Relaxed surfaces of Y3Ni7Ge4 (Immm)

Miller indices refer to the conventional cell with roughly a = 4.0 Å, b = 9.3 Å, c = 11.5 Å. A slab's termination, or an adsorbate's site, needn't be the most stable one. Unless it was free, the lattice is the bulk crystal's, which may come from another functional.

A (130) slab (20 Ge, 35 Ni and 15 Y atoms), relaxed in r2SCAN with the first 23 atoms held:
70
Lattice="9.5668 0 0 2.3495 9.2738 0 0 0 26.9763" pbc="T T F"
Ge 8.685 4.159 11.369
Ge 6.165 7.398 11.369
Ni 6.502 3.245 11.684
Ni 4.742 5.506 11.684
Ni 11.829 9.206 12.11
Ni 2.103 1.636 12.461
Ni 4.293 3.341 12.811
Ni 7.27 0.028 13.237
Ni 1.813 7.041 13.237
Ge 9.957 5.149 13.552
Ge 7.437 8.388 13.552
Y 9.125 2.254 13.663
Y 6.776 5.273 13.663
Y 4.426 8.292 13.663
Ge 6.115 2.159 13.775
Ge 3.594 5.397 13.775
Ni 3.932 1.244 14.089
Ni 2.172 3.506 14.089
Ni 9.259 7.206 14.516
Ni 11.449 8.91 14.866
Ni 1.723 1.341 15.216
Ni 8.809 5.04 15.643
Ni 7.05 7.302 15.643
Ni 7.537 5.866 8.201
Ge 10.171 2.871 8.646
Ni 9.389 7.307 8.562
Ge 5.281 9.154 8.646
Ge 6.509 0.259 8.721
Ni 4.569 1.574 8.656
Ni 2.648 4.043 8.656
Ge 1.849 6.246 8.721
Y 7.14 3.128 8.872
Y 4.786 6.153 8.872
Y 11.848 9.22 8.962
Ni 9.453 4.97 9.27
Ni 7.139 7.943 9.27
Ni 2.432 1.893 9.749
Ni 4.594 3.576 10.088
Ni 6.995 5.444 10.421
Ni 9.824 2.039 10.883
Ni 4.39 9.022 10.883
Ge 7.637 1.128 11.114
Ge 2.969 7.126 11.114
Y 9.344 7.272 11.222
Y 4.663 1.002 11.261
Y 2.116 4.275 11.261
Ge 7.416 3.15 16.004
Ge 4.874 6.415 16.004
Y 6.57 0.243 16.101
Y 4.189 3.26 16.078
Y 1.849 6.309 16.101
Ge 3.591 0.168 16.209
Ge 1.045 3.44 16.209
Ni 9.173 1.566 16.449
Ni 3.77 8.507 16.449
Ni 6.685 5.202 16.907
Ni 8.787 6.839 17.233
Ni 11.283 8.781 17.648
Ni 6.186 3.046 18.03
Ni 4.472 5.249 18.03
Y 1.698 1.321 18.334
Y 8.86 4.389 18.419
Y 6.43 7.511 18.419
Ge 7.998 1.505 18.602
Ge 3.423 7.383 18.602
Ge 4.992 1.051 18.699
Ge 2.245 4.581 18.699
Ni 10.69 6.687 18.689
Ni 9.107 8.72 18.689
Ni 3.928 3.057 18.861

A (011) slab (8 Ge, 14 Ni and 6 Y atoms), relaxed in r2SCAN with the first 10 atoms held:
28
Lattice="4.0488 0 0 2.0244 7.3919 0 0 0 28.6166" pbc="T T F"
Ni 4.049 6.619 12.302
Ni 4.049 4.252 13.042
Y 4.049 0.857 13.546
Ge 2.024 3.09 13.544
Ni 2.024 5.448 13.836
Ni 4.049 6.53 14.78
Ge 2.024 1.444 15.7
Y 4.049 3.898 15.867
Ge 2.024 6.352 16.034
Ni 4.049 1.266 16.954
Ni 2.023 5.02 8.411
Ge 2.023 7.256 8.525
Ge 4.047 4.07 8.654
Y 2.023 1.931 8.842
Ni 4.048 6.453 9.465
Ni 4.048 0.333 10.794
Ge 4.048 2.724 11.046
Y 2.024 4.985 11.08
Ni 2.024 1.582 11.603
Ni 2.024 2.272 18.004
Y 4.049 6.876 18.109
Ge 2.024 4.649 18.227
Ni 4.049 3.542 18.71
Ni 4.049 1.206 19.466
Ni 2.025 6.2 20.148
Ni 2.024 0.158 20.537
Y 2.024 2.911 20.678
Ge 4.049 5.169 20.781

A (132) slab (20 Ge, 35 Ni and 15 Y atoms), relaxed in r2SCAN with the first 26 atoms held:
70
Lattice="7.6641 0 0 -0.7939 12.5085 0 0 0 26.2812" pbc="T T F"
Ni 1.469 3.16 11.165
Ge 0.763 5.44 11.222
Y 3.662 1.225 11.325
Ni 3.495 8.842 11.313
Ge 5.77 9.521 11.428
Ni 4.114 11.159 11.953
Y 5.525 6.417 12.102
Ni 6.936 1.675 12.251
Ge 5.281 3.313 12.776
Ni -0.109 3.991 12.891
Y -0.276 11.608 12.879
Ge 2.623 7.393 12.982
Ni 1.917 9.673 13.039
Ni 1.555 1.767 13.215
Ni 0.4 6.369 13.391
Ge -0.307 8.649 13.448
Ni 2.426 12.051 13.539
Y 2.593 4.434 13.551
Ge 5.494 0.221 13.654
Ni 3.839 1.859 14.179
Y 4.456 9.625 14.328
Ni 5.867 4.883 14.477
Ge 4.211 6.521 15.002
Y 7.113 2.308 15.105
Ni 6.486 7.2 15.117
Ge 1.554 10.602 15.208
Y -0.561 12.443 7.922
Ni 0.716 7.862 8.139
Ge 6.732 9.493 8.199
Ge 5.054 0.914 8.368
Y 2 5.265 8.48
Ni 1.3 10.201 8.719
Ge 1.574 2.323 8.877
Ni 3.808 2.795 8.878
Ni 2.797 0.187 8.972
Ge 6.882 6.222 8.971
Ni 2.965 7.873 9.015
Y 4.018 10.509 9.022
Ni 4.637 5.772 9.34
Ni 5.415 8.028 9.608
Y 6.56 3.273 9.85
Ni -0.476 10.946 10.136
Ge 6.341 0.111 10.556
Ni 0.966 0.795 10.632
Ge 3.699 4.179 10.737
Y 0.774 8.376 10.703
Ni 2.916 6.414 10.909
Ni 1.856 11.098 10.945
Ni 1.624 0.357 15.258
Ni 0.426 5.036 15.416
Ni 7.039 9.586 15.543
Ge 6.308 11.829 15.611
Y 1.573 7.701 15.687
Ni 2.185 2.66 15.763
Ge 4.43 3.395 15.925
Ni 2.723 4.965 16.409
Y 4.133 0.346 16.597
Ni 4.628 8.053 16.773
Ni 5.362 10.348 17.135
Ni 0.648 3.677 17.362
Y 5.955 5.444 17.385
Ni 7.072 8.118 17.421
Ge 3.135 9.855 17.434
Ge 1.218 1.32 17.491
Ni 6.744 0.285 17.632
Ni 0.928 6.066 17.617
Y 0.331 10.779 17.95
Ge 6.327 2.501 18.053
Ge 3.209 6.552 18.072
Ni 1.656 8.257 18.31

A (010) slab (12 Ge, 21 Ni and 9 Y atoms), relaxed in r2SCAN with the first 14 atoms held:
42
Lattice="4.0488 0 0 0 11.7513 0 0 0 27.3989" pbc="T T F"
Ni 0 0 12.135
Y 2.024 2.05 12.135
Y 2.024 5.876 12.135
Y 2.024 9.701 12.135
Ge 0 3.824 13.492
Ge 0 7.927 13.492
Ni 2.024 0 14.066
Ni 0 1.433 14.16
Ni 0 10.319 14.16
Ni 2.024 4.443 14.596
Ni 2.024 7.308 14.596
Ni 0 5.876 14.69
Ge 2.024 2.052 15.264
Ge 2.024 9.699 15.264
Y 0 3.973 7.719
Y 0 7.779 7.719
Y 0 0 7.897
Ni 2.024 5.876 8.176
Ge 2.024 2.003 8.799
Ge 2.024 9.749 8.799
Ni 0 5.876 9.693
Ni 2.024 4.197 9.759
Ni 2.024 7.554 9.759
Ni 2.024 0 10.136
Ni 0 1.481 10.114
Ni 0 10.27 10.114
Ge 0 3.831 10.865
Ge 0 7.92 10.865
Y 0 0 16.63
Y 0 3.823 16.585
Ni 2.024 5.876 16.601
Y 0 7.928 16.585
Ge 2.024 2.201 18.242
Ge 2.024 9.551 18.242
Ni 0 5.876 18.502
Ni 2.024 4.561 18.644
Ni 2.024 7.191 18.644
Ni 2.024 0 18.881
Ni 0 1.338 19.025
Ni 0 10.413 19.025
Ge 0 3.738 19.659
Ge 0 8.014 19.659
